Relaxed structures from a DFT study of these cases:
- Hf on Ga's site with added H near the interface of amorphous Al2O3 on amorphous InGaZnO4
- Hf on Ga's site near the interface of amorphous Al2O3 on amorphous InGaZnO4

They can include metastable forms and reference structures, such as a clean host or a free molecule. Learned potentials proposed many of the starting structures, and made any amorphous part.

A periodic cell (Al52Ga19HfIn20O158Zn20, charge +1), relaxed in HSE06:
270
Lattice="11 0 0 0 11 0 0 0 25.6374" pbc="T T T"
O 7.579 9.481 0.236
O 0.246 9.903 0.223
Ga 8.269 3.748 0.276
Zn 6.868 0.254 0.512
In 2.575 3.938 0.513
Zn 3.585 0.531 0.611
O 5.669 7.214 0.642
O 8.976 5.315 1.027
Ga 5.676 5.325 1.075
In 10.951 6.109 1.111
In 3.548 7.517 1.084
O 1.367 7.704 1.11
In 9.402 9.069 1.087
O 5.88 3.239 1.172
O 3.824 5.401 1.316
O 3.369 9.76 1.495
O 3.076 2.174 1.608
O 9.023 2.654 1.573
Zn 10.935 2.84 1.601
O 0.412 0.927 1.709
Zn 1.497 9.662 1.787
O 5.668 0.326 2.075
O 0.904 4.409 2.167
Ga 5.851 2.067 2.535
O 9.707 7.477 2.5
O 8.906 10.435 2.668
O 6.373 5.599 2.87
Zn 8.428 5.776 2.864
Ga 10.476 0.251 3.125
O 4.321 7.772 3.141
In 4.495 9.935 3.273
Ga 2.92 1.897 3.396
Zn 8.829 2.794 3.488
O 0.535 9.68 3.511
O 1.178 6.642 3.69
O 7.147 1.906 3.851
O 4.648 2.6 3.868
Ga 1.393 4.783 3.927
Ga 10.864 7.91 3.876
Zn 5.032 4.63 3.964
O 3.023 0.206 4.085
O 9.215 4.528 4.184
In 6.053 7.393 4.339
O 6.221 9.463 4.309
O 10.096 1.495 4.385
O 1.746 2.887 4.357
Zn 2.959 7.079 4.371
In 7.705 10.902 4.454
O 3.246 5.114 4.561
O 7.92 6.94 5.059
Zn 1.759 10.014 5.055
O 3.003 8.643 5.439
Ga 5.77 2.281 5.479
O 6.162 4.116 5.534
Zn 0.112 2.66 5.617
O 10.729 7.99 5.669
O 0.809 4.705 5.804
In 8.246 5.013 5.891
O 9.017 10.136 5.879
O 6.721 0.864 6.128
In 2.781 3.801 6.216
O 5.173 6.79 6.199
O 4.154 2.131 6.529
Zn 0.305 6.383 6.533
In 8.816 8.181 6.605
O 1.11 10.491 6.874
Zn 2.784 0.721 7.15
O 9.8 2.328 7.164
O 1.504 2.373 7.162
In 4.003 8.138 7.163
In 10.069 0.209 7.289
Zn 5.652 5.186 7.276
O 9.467 6.234 7.34
O 4.333 10.189 7.534
O 7.552 4.343 7.717
O 1.879 7.301 7.695
O 7.142 8.788 7.788
O 3.912 4.389 7.905
In 6.436 10.804 7.874
Ga 1.122 8.991 8.05
Ga 4.361 2.623 8.45
In 8.096 2.487 8.502
O 10.336 8.868 8.516
O 8.414 0.294 8.616
O 6.068 1.937 8.639
In 0.243 2.945 8.733
Zn 8.657 5.448 8.957
O 3.322 1.144 9.084
O 6.019 5.922 9.147
Zn 1.903 6.061 9.175
O 10.919 0.93 9.375
O 2.132 9.691 9.429
Ga 3.977 10.168 9.414
In 6.558 7.92 9.516
O 4.481 8.259 9.464
O 9.505 3.774 9.641
O 1.571 4.097 9.89
Zn 1.665 0.454 10.028
Ga 10.045 7.948 10.11
O 5.689 10.572 10.052
O 8.388 7.035 10.209
O 4.47 3.361 10.339
Ga 4.825 5.17 10.277
O 0.366 6.72 10.385
O 3.23 6.162 10.544
In 9.328 0.233 10.583
Zn 5.971 1.523 10.595
O 7.925 1.796 10.711
Ga 2.783 3.148 11.109
O 9.778 9.35 11.332
O 1.974 1.58 11.532
Hf 4.155 7.662 11.583
In 9.121 3.104 11.717
In 1.027 5.344 11.784
O 3.423 9.61 11.843
O 5.448 5.969 11.896
Zn 7.574 6.44 12.04
O 5.993 8.486 12.042
O 5.165 1.347 12.321
Zn 5.22 10.429 12.29
O 10.929 3.664 12.38
O 10.053 1.037 12.509
O 2.745 4.304 12.522
O 8.131 4.707 12.488
Ga 0.856 1.348 12.952
Ga 9.813 8.989 13.168
O 3.281 7.443 13.344
O 8.327 7.831 13.298
Ga 2.283 9.242 13.286
Zn 4.335 4.956 13.364
O 0.564 8.335 13.431
Ga 5.931 2.112 13.738
O 0.377 5.694 13.719
O 7.796 2.264 13.794
Ga 6.703 8.514 13.846
O 1.505 10.855 13.839
O 5.864 3.93 13.996
Al 7.723 4.151 14.108
O 6.306 10.28 14.087
Al 10.995 4.039 14.203
O 0.783 2.442 14.379
O 9.514 10.036 14.642
Al 0.58 7.079 14.704
In 9.273 1.135 14.821
O 9.364 3.855 14.925
O 3.076 9.287 15.034
O 7.439 5.675 15.056
O 5.685 7.671 15.223
O 4.103 5.759 15.259
Al 3.628 7.571 15.259
O 5.328 1.528 15.414
Al 1.925 10.521 15.591
O 1.981 6.822 15.667
O 10.178 7.345 15.71
Al 6.18 10.998 15.697
O 3.045 3.447 15.784
Al 5.79 5.76 15.811
O 0.673 4.314 16.009
Al 2.441 5.099 16.047
Al 1.368 2.565 16.09
Al 8.6 6.58 16.095
Al 9.798 9.082 16.188
O 7.815 0.384 16.252
O 2.229 1.057 16.293
O 8.118 8.336 16.337
O 0.487 9.738 16.331
Al 4.559 2.824 16.42
O 10.461 1.928 16.515
Al 9.7 3.594 16.729
O 5.693 4.182 16.762
O 5.495 9.806 16.781
Al 6.459 8.271 16.94
O 8.879 5.204 17.212
O 7.998 2.882 17.29
O 3.922 7.722 17.258
O 6.62 6.445 17.362
Al 7.212 4.417 17.64
O 2.726 10.231 17.679
Al 7.852 1.218 17.809
O 2.478 5.273 17.814
Al 4.168 9.359 17.845
O 4.253 2.016 17.934
O 1.502 2.642 18.033
Al 0.998 9.653 18.035
Al 2.61 1.112 18.135
Al 2.702 6.933 18.312
O 10.126 9.161 18.413
O 10.288 3.573 18.499
O 1.337 8.011 18.517
O 6.431 0.582 18.633
Al 10.852 1.842 18.635
Al 1.121 4.365 18.63
O 6.679 8.544 18.71
O 0.837 0.255 18.801
O 9.285 0.876 18.765
O 0.083 5.807 18.844
Al 9.422 5.123 19.199
Al 7.167 6.844 19.163
Al 10.671 7.495 19.227
O 7.426 4.833 19.34
O 8.913 6.916 19.297
Al 5.081 1.575 19.469
O 4.511 9.399 19.625
Al 9.453 10.339 19.608
Al 6.337 10.021 19.793
O 3.3 0.944 19.869
O 3.422 6.79 19.919
O 1.845 4.293 20.32
O 0.431 1.958 20.422
O 5.965 2.867 20.424
O 5.912 6.45 20.361
O 7.971 10.191 20.465
Al 0.944 0.236 20.693
Al 4.806 7.819 20.739
Al 6.116 4.682 20.801
O 2.038 9.794 20.815
O 5.538 0.42 20.864
O 9.745 4.773 20.915
Al 3.713 10.526 20.915
Al 2.915 5.527 21.039
O 0.088 7.529 20.951
O 10.424 10.38 21.033
O 6.158 8.854 21.438
Al 1.273 3.044 21.457
O 4.334 4.621 21.621
Al 6.578 1.731 21.796
Al 0.021 5.839 21.785
Al 1.636 8.213 21.752
O 3.576 8.264 22.003
O 1.781 6.322 22.127
Al 7.575 9.658 22.103
O 8.251 2.388 22.211
O 7.172 4.902 22.292
Al 8.863 4.25 22.376
O 0.968 0.499 22.497
O 2.657 2.499 22.493
O 0.393 4.008 22.61
O 3.824 10.962 22.707
Al 10.581 10.26 22.838
Al 4.107 3.421 22.909
O 6.969 0.144 22.96
O 9.031 9.1 22.954
O 5.595 2.488 23.084
O 9.752 5.987 23.055
Al 2.434 0.882 23.281
O 0.737 8.883 23.252
O 5.014 6.475 23.585
Al 4.118 7.931 23.631
Al 5.321 10.844 23.65
Al 6.561 5.791 23.706
Al 8.698 1.756 23.823
Al 9.251 7.497 23.754
O 9.969 0.538 24.14
O 9.298 3.567 24.173
O 7.558 7.195 24.191
O 5.346 9.157 24.226
Al 0.091 3.912 24.31
O 4.039 3.511 24.677
O 2.799 8.041 24.753
O 2.127 0.525 24.933
Al 5.7 2.691 24.98
Al 1.018 8.4 24.993
O 5.165 0.86 25.096
O 7.481 1.978 25.116
O 6.662 4.633 25.085
O 1.003 5.101 25.206
O 10.249 7.671 25.211
Al 6.534 8.249 25.192
O 0.534 2.545 25.314
Al 0.425 0.724 25.474

A periodic cell (Al52Ga19HfIn20O158Zn20, net moment 1 μB), relaxed in HSE06:
270
Lattice="11 0 0 0 11 0 0 0 25.6374" pbc="T T T"
O 7.59 9.468 0.244
O 0.256 9.893 0.228
Ga 8.276 3.764 0.256
Zn 6.909 0.266 0.454
In 2.575 3.94 0.494
Zn 3.581 0.529 0.563
O 5.655 7.25 0.701
Ga 5.675 5.326 1.042
O 8.956 5.339 1.015
O 5.857 3.243 1.137
In 10.937 6.106 1.097
O 1.357 7.692 1.118
In 9.412 9.046 1.124
In 3.514 7.504 1.151
O 3.826 5.397 1.31
O 3.375 9.758 1.448
O 9.029 2.662 1.539
O 3.077 2.164 1.57
Zn 10.946 2.84 1.608
O 0.413 0.922 1.716
Zn 1.503 9.634 1.807
O 5.7 0.354 1.994
O 0.882 4.443 2.164
Ga 5.845 2.086 2.511
O 9.767 7.465 2.554
O 8.935 10.393 2.708
O 6.357 5.608 2.832
Zn 8.456 5.799 2.874
Ga 10.503 0.229 3.144
In 4.591 9.978 3.152
O 4.185 7.85 3.287
Ga 2.921 1.875 3.358
Zn 8.809 2.797 3.454
O 0.587 9.673 3.557
O 7.127 1.912 3.822
O 4.634 2.598 3.846
O 1.267 6.705 3.789
Zn 4.99 4.653 3.932
Ga 1.357 4.825 3.924
O 3.11 0.169 4.048
Ga 10.903 7.903 3.978
O 9.161 4.518 4.176
In 6.097 7.402 4.173
O 1.716 2.838 4.288
O 6.227 9.499 4.328
O 10.018 1.467 4.37
In 7.766 10.943 4.513
O 3.209 5.092 4.554
Zn 2.994 7.087 4.73
O 7.926 6.975 5
Zn 1.898 10.026 5.038
Ga 5.788 2.318 5.472
O 6.121 4.162 5.489
Zn 0.04 2.604 5.618
O 0.7 4.619 5.727
O 10.763 7.969 5.795
In 8.146 5.02 5.863
O 5.109 6.785 5.986
O 8.915 10.12 6.035
In 2.754 3.706 6.094
O 2.709 8.528 6.058
O 6.829 0.986 6.153
O 4.192 2.168 6.545
Zn 0.128 6.196 6.66
In 8.733 8.171 6.671
O 1.09 10.535 6.765
Zn 2.716 0.756 7.116
O 1.492 2.348 7.086
In 4.651 8.42 7.074
O 9.811 2.201 7.231
Zn 5.612 5.28 7.261
O 9.265 6.228 7.319
O 4.455 10.459 7.372
In 10.121 0.047 7.489
Ga 1.2 8.726 7.505
O 7.437 4.323 7.71
O 3.852 4.431 7.785
O 6.847 8.758 7.843
O 1.468 6.909 7.915
In 6.565 10.902 7.892
O 10.372 8.908 8.394
In 8.136 2.537 8.533
Ga 4.393 2.664 8.456
O 6.096 1.965 8.691
In 0.258 2.854 8.716
Zn 2.364 5.428 8.714
O 8.44 0.28 8.778
Zn 8.387 5.58 8.965
O 3.275 1.17 9.076
O 6.103 6.132 9.103
O 2.103 9.59 9.144
O 4.357 8.421 9.233
Ga 4.013 10.376 9.212
O 10.99 0.886 9.514
O 9.557 3.898 9.559
O 1.625 3.952 9.772
In 6.414 8.156 9.904
O 5.677 10.63 10.02
Ga 10.125 8.125 10.077
Zn 1.728 0.319 10.182
O 3.329 6.151 10.221
O 8.497 7.156 10.237
O 4.502 3.483 10.253
Ga 4.995 5.333 10.334
Hf 2.682 8.026 10.466
In 9.34 0.361 10.748
Zn 6.067 1.627 10.656
O 0.698 7.338 10.687
O 8.02 1.983 10.777
Ga 2.792 3.228 11.051
O 9.829 9.466 11.429
O 1.985 1.664 11.569
In 9.402 3.354 11.607
O 3.075 9.831 11.565
O 5.718 5.924 11.89
O 5.991 8.678 11.926
Zn 7.67 6.413 12.026
Zn 5.075 10.42 12.121
In 1.371 5.845 12.158
O 5.161 1.391 12.322
O 2.871 4.407 12.425
O 10.937 4.386 12.495
O 8.137 4.648 12.491
O 2.743 7.462 12.466
O 10.126 1.349 12.597
Ga 0.972 1.349 13.039
Zn 4.432 5.202 13.122
Ga 9.76 8.914 13.229
Ga 2.209 9.136 13.157
O 8.261 7.818 13.316
O 0.455 8.188 13.609
Ga 6.589 8.546 13.699
Ga 5.849 2.188 13.777
O 1.488 10.768 13.829
O 7.688 2.297 13.951
O 5.814 4.065 14.112
Al 7.817 4.123 14.117
O 6.226 10.297 14.068
O 0.929 2.599 14.332
Al 0.097 4.157 14.278
O 1.142 5.617 14.359
O 9.52 10.039 14.668
In 9.213 1.135 14.81
O 9.456 3.886 14.9
O 3.111 9.136 14.851
O 7.486 5.61 15.095
O 3.991 5.848 15.087
Al 0.673 7.193 15.071
O 5.674 7.632 15.177
O 5.255 1.545 15.425
Al 5.733 5.458 15.46
Al 3.784 7.617 15.547
Al 1.984 10.411 15.556
Al 6.147 0.005 15.662
O 2.993 3.467 15.797
Al 2.348 5.14 15.926
O 10.137 7.284 15.867
Al 1.357 2.518 16.102
O 2.083 7.053 16.101
O 7.771 0.38 16.249
O 2.216 0.987 16.239
Al 8.495 6.579 16.243
Al 9.752 9.068 16.232
O 0.578 4.218 16.296
O 8.081 8.371 16.342
O 0.543 9.588 16.275
O 10.451 1.871 16.436
Al 4.489 2.831 16.444
Al 9.747 3.576 16.728
O 5.471 9.8 16.745
O 5.617 4.205 16.77
Al 6.415 8.219 16.908
O 7.964 2.887 17.26
O 8.914 5.15 17.253
O 6.78 6.431 17.363
O 4.113 7.719 17.362
Al 7.19 4.457 17.602
O 2.748 10.147 17.593
Al 7.831 1.223 17.792
O 2.521 5.218 17.755
O 4.226 1.976 17.934
Al 4.238 9.384 17.913
O 1.495 2.538 18.033
Al 1 9.596 17.997
Al 2.598 1.051 18.11
Al 2.68 6.904 18.199
O 10.111 9.146 18.35
O 10.271 3.495 18.529
Al 1.11 4.329 18.483
O 6.422 0.564 18.646
O 1.342 8 18.576
O 9.281 0.842 18.737
Al 10.856 1.796 18.664
O 6.642 8.544 18.7
O 0.853 0.185 18.78
O 0.083 5.771 18.811
Al 9.417 5.077 19.171
Al 7.176 6.846 19.151
Al 10.676 7.451 19.216
O 7.409 4.803 19.335
O 8.921 6.899 19.296
Al 5.069 1.552 19.467
Al 9.448 10.305 19.581
O 4.509 9.401 19.667
O 3.294 0.883 19.848
Al 6.344 10.007 19.808
O 3.412 6.78 19.853
O 1.833 4.25 20.237
O 0.436 1.889 20.426
O 5.947 2.848 20.415
O 5.916 6.443 20.351
O 7.979 10.168 20.466
Al 0.954 0.176 20.685
Al 4.789 7.787 20.721
Al 6.118 4.67 20.765
O 2.053 9.751 20.829
O 5.535 0.411 20.879
O 9.733 4.758 20.902
Al 2.896 5.496 20.94
O 0.067 7.505 20.947
Al 3.711 10.504 20.933
O 10.429 10.327 21.006
Al 1.274 3.034 21.402
O 6.156 8.836 21.442
O 4.319 4.62 21.579
Al 1.637 8.164 21.736
Al 6.569 1.726 21.787
Al 0.009 5.816 21.762
O 3.578 8.203 22.009
O 1.777 6.274 22.068
Al 7.576 9.636 22.104
O 8.246 2.374 22.196
O 7.166 4.893 22.274
Al 8.853 4.235 22.357
O 0.966 0.445 22.489
O 2.655 2.478 22.453
O 0.397 3.978 22.582
O 3.814 10.938 22.71
Al 10.583 10.223 22.824
Al 4.095 3.426 22.875
O 6.971 0.126 22.96
O 9.033 9.08 22.952
O 5.591 2.501 23.064
O 9.753 5.971 23.051
O 0.732 8.837 23.246
Al 2.423 0.874 23.262
O 5.013 6.445 23.636
Al 4.11 7.897 23.646
Al 5.319 10.816 23.635
Al 6.568 5.783 23.688
Al 8.704 1.746 23.807
Al 9.254 7.481 23.758
O 9.967 0.521 24.128
O 9.298 3.558 24.152
O 7.555 7.188 24.197
O 5.343 9.135 24.224
Al 0.095 3.895 24.285
O 4.025 3.511 24.647
O 2.795 8.013 24.77
O 2.113 0.527 24.913
Al 5.687 2.684 24.953
Al 1.022 8.388 24.995
O 5.16 0.857 25.056
O 7.478 1.977 25.089
O 6.673 4.637 25.071
O 0.997 5.089 25.189
O 10.245 7.662 25.218
Al 6.529 8.24 25.207
O 0.52 2.535 25.31
Al 0.418 0.713 25.474

A periodic cell (Al52Ga19HHfIn20O158Zn20), relaxed in r2SCAN:
271
Lattice="11 0 0 0 11 0 0 0 25.6374" pbc="T T T"
O 7.574 9.476 0.249
Ga 8.308 3.746 0.319
O 0.278 9.907 0.254
In 2.577 3.939 0.506
Zn 6.921 0.248 0.639
Zn 3.557 0.516 0.652
O 5.718 7.199 0.771
Ga 5.697 5.3 1.096
O 8.963 5.316 1.139
In 3.562 7.489 1.121
In 9.41 9.071 1.068
O 5.842 3.217 1.192
In 10.936 6.122 1.165
O 1.366 7.704 1.178
O 3.84 5.363 1.362
O 3.088 2.176 1.638
O 9.096 2.646 1.611
Zn 0 2.878 1.639
O 3.355 9.805 1.609
O 0.433 0.956 1.753
Zn 1.477 9.636 1.842
O 0.931 4.464 2.203
O 5.853 0.273 2.352
O 8.833 10.581 2.485
Ga 5.819 2.1 2.58
O 9.659 7.53 2.569
O 6.382 5.524 2.904
Zn 8.442 5.814 2.991
Ga 10.401 0.285 3.102
O 4.24 7.677 3.15
Ga 2.851 1.983 3.427
Zn 8.863 2.86 3.501
O 0.439 9.716 3.523
In 4.291 9.852 3.496
O 1.089 6.698 3.794
O 7.167 2.084 3.854
O 4.599 2.649 3.901
Zn 4.967 4.653 3.957
Ga 1.362 4.85 3.989
Ga 10.776 7.973 3.978
In 7.39 10.891 4.105
O 2.939 0.331 4.173
O 9.365 4.524 4.274
In 5.991 7.284 4.321
O 1.662 2.977 4.372
Zn 2.889 7.109 4.421
O 6.058 9.343 4.423
O 10.121 1.453 4.5
O 3.216 5.153 4.623
O 7.897 6.834 5.002
Zn 1.641 10.172 5.057
O 2.989 8.829 5.264
Ga 5.715 2.38 5.502
O 8.785 10.036 5.452
Zn 0.139 2.897 5.649
O 6.141 4.203 5.562
O 10.669 8.096 5.793
O 6.538 0.82 5.919
O 0.856 4.841 5.932
In 8.289 4.934 5.973
O 4.992 6.826 6.175
In 2.795 3.963 6.395
In 9.767 0.511 6.486
In 8.661 8.199 6.53
O 4.152 2.27 6.628
Zn 0.266 6.474 6.716
O 0.807 10.714 6.727
O 9.733 2.604 7.037
In 3.849 8.251 7.109
Zn 2.763 0.827 7.199
O 1.515 2.436 7.186
Zn 5.668 5.332 7.294
O 9.392 6.27 7.378
O 4.148 10.283 7.529
O 1.725 7.617 7.652
O 7.008 8.758 7.674
In 6.334 10.786 7.667
O 7.452 4.381 7.806
Ga 0.778 9.263 7.881
O 8.43 0.374 8.133
O 4.006 4.466 8.081
In 8.094 2.513 8.527
Ga 4.421 2.636 8.572
O 10.092 8.997 8.648
O 6.088 1.845 8.652
In 0.219 2.984 8.763
Zn 8.595 5.461 9.025
O 5.888 6.113 9.142
O 3.363 1.132 9.186
O 1.924 9.734 9.291
O 4.223 8.252 9.407
O 10.919 1.063 9.518
Ga 3.915 10.184 9.524
Zn 1.902 7.436 9.598
In 6.444 8.118 9.559
O 9.449 3.771 9.682
O 5.878 10.335 9.774
O 1.643 3.803 10.003
Ga 4.557 5.218 10.023
In 9.334 10.887 9.999
Zn 1.63 0.487 10.058
O 8.239 7.033 10.207
Ga 9.901 7.87 10.161
O 0.214 6.638 10.288
O 4.531 3.39 10.381
Zn 6.139 1.202 10.551
O 8.069 1.489 10.573
O 3.019 6.187 10.596
Ga 2.891 2.972 11.178
H 1.782 8.331 11.31
O 9.696 9.327 11.322
O 3.613 9.823 11.508
In 1.052 5.15 11.577
Hf 4.109 7.683 11.562
O 2.145 1.385 11.651
In 9.137 2.813 11.758
O 5.321 5.986 11.825
Zn 7.439 6.286 11.956
O 5.957 8.489 11.977
O 5.247 1.338 12.224
O 10.984 3.446 12.352
O 8.192 4.601 12.391
Zn 5.096 10.45 12.522
O 2.768 4.179 12.558
O 10.058 0.931 12.72
Ga 1.941 9.124 12.713
Ga 0.85 1.329 12.912
Zn 4.381 4.869 13.246
O 8.271 7.735 13.242
Ga 9.674 8.985 13.164
O 3.275 7.825 13.355
O 0.378 8.271 13.438
O 0.411 5.586 13.572
Ga 5.967 2.134 13.666
O 7.823 2.231 13.708
O 1.596 10.669 13.664
Ga 6.677 8.441 13.78
O 5.92 3.94 13.95
Al 7.804 4.124 14.047
O 6.326 10.238 14.048
Al 0.083 3.938 14.147
O 0.895 2.339 14.406
Al 0.516 6.957 14.613
O 9.502 9.96 14.694
In 9.363 1.1 14.789
O 9.431 3.763 14.881
O 7.488 5.627 15.022
O 4.112 5.731 15.128
Al 3.604 7.535 15.167
O 5.693 7.633 15.177
O 5.37 1.511 15.346
O 3.234 9.339 15.428
Al 1.864 10.466 15.405
O 1.977 6.777 15.521
Al 6.283 0.01 15.641
Al 5.805 5.724 15.731
O 10.198 7.254 15.724
O 3.086 3.395 15.803
O 0.719 4.265 15.966
Al 2.465 5.07 16.003
Al 1.441 2.485 16.116
Al 8.597 6.549 16.109
O 7.883 0.412 16.22
Al 9.845 9.007 16.213
O 2.251 0.909 16.297
O 8.14 8.301 16.343
O 0.544 9.695 16.329
Al 4.607 2.783 16.413
O 10.52 1.886 16.551
Al 9.759 3.568 16.709
O 5.715 4.165 16.723
O 5.613 9.821 16.73
Al 6.475 8.243 16.964
Al 3.961 9.393 17.046
O 8.93 5.167 17.196
O 4.002 7.643 17.194
O 8.034 2.877 17.276
O 6.672 6.405 17.324
Al 7.238 4.417 17.618
Al 7.909 1.218 17.792
O 2.515 5.293 17.777
O 4.301 1.971 17.928
O 1.57 2.6 18.034
O 2.84 10.209 17.995
Al 1.078 9.644 18.053
Al 2.669 1.052 18.195
Al 2.815 6.944 18.346
O 10.165 9.136 18.414
O 10.337 3.541 18.495
O 1.384 7.97 18.475
O 6.472 0.602 18.598
Al 10.878 1.804 18.639
Al 1.2 4.342 18.637
O 6.758 8.531 18.701
O 0.855 0.235 18.827
O 9.293 0.831 18.802
O 0.138 5.763 18.884
Al 9.462 5.086 19.193
Al 7.213 6.838 19.167
Al 10.73 7.465 19.21
O 7.462 4.817 19.328
O 8.966 6.885 19.275
Al 5.121 1.589 19.498
Al 9.424 10.269 19.636
Al 6.332 10.064 19.65
O 3.363 0.986 19.947
O 4.673 9.356 19.891
O 3.459 6.768 19.965
O 1.916 4.247 20.328
O 0.449 1.937 20.439
O 5.951 6.446 20.358
O 5.986 2.894 20.455
O 7.921 10.047 20.482
Al 0.941 0.207 20.719
Al 6.152 4.696 20.814
O 5.66 0.45 20.876
O 9.747 4.76 20.926
O 0.117 7.533 20.949
Al 4.882 7.835 20.864
O 2.062 9.783 20.863
Al 3.755 10.504 20.916
Al 2.941 5.515 21.073
O 10.403 10.372 21.062
Al 1.302 3.02 21.471
O 4.372 4.638 21.685
Al 6.603 1.722 21.825
Al 0.015 5.841 21.779
Al 1.672 8.185 21.785
O 6.202 8.597 21.879
O 1.761 6.264 22.149
O 3.55 8.157 22.096
Al 7.566 9.595 22.165
O 8.275 2.374 22.255
O 7.195 4.897 22.327
Al 8.889 4.226 22.402
O 0.982 0.473 22.53
O 2.683 2.479 22.522
O 0.378 3.955 22.622
O 3.888 10.94 22.736
Al 4.136 3.403 22.936
Al 10.593 10.233 22.869
O 7.012 0.123 23.041
O 9.066 9.089 23.011
O 5.622 2.459 23.135
O 9.769 5.974 23.077
Al 2.471 0.847 23.286
O 0.759 8.857 23.287
Al 4.146 7.906 23.703
Al 5.359 10.799 23.739
Al 6.587 5.777 23.752
O 5.019 6.429 23.784
Al 9.259 7.479 23.789
Al 8.685 1.708 23.868
O 9.997 0.533 24.195
O 9.312 3.554 24.23
Al 0.105 3.912 24.328
O 7.59 7.157 24.29
O 5.287 9.149 24.405
O 4.055 3.484 24.706
O 2.805 8.019 24.821
O 2.149 0.514 24.95
Al 5.715 2.66 25.026
Al 1.036 8.385 25.028
O 6.702 4.602 25.129
O 5.196 0.826 25.213
O 7.503 1.959 25.192
O 0.99 5.13 25.223
O 10.268 7.654 25.248
Al 6.531 8.214 25.26
O 0.595 2.563 25.353
Al 0.446 0.732 25.499
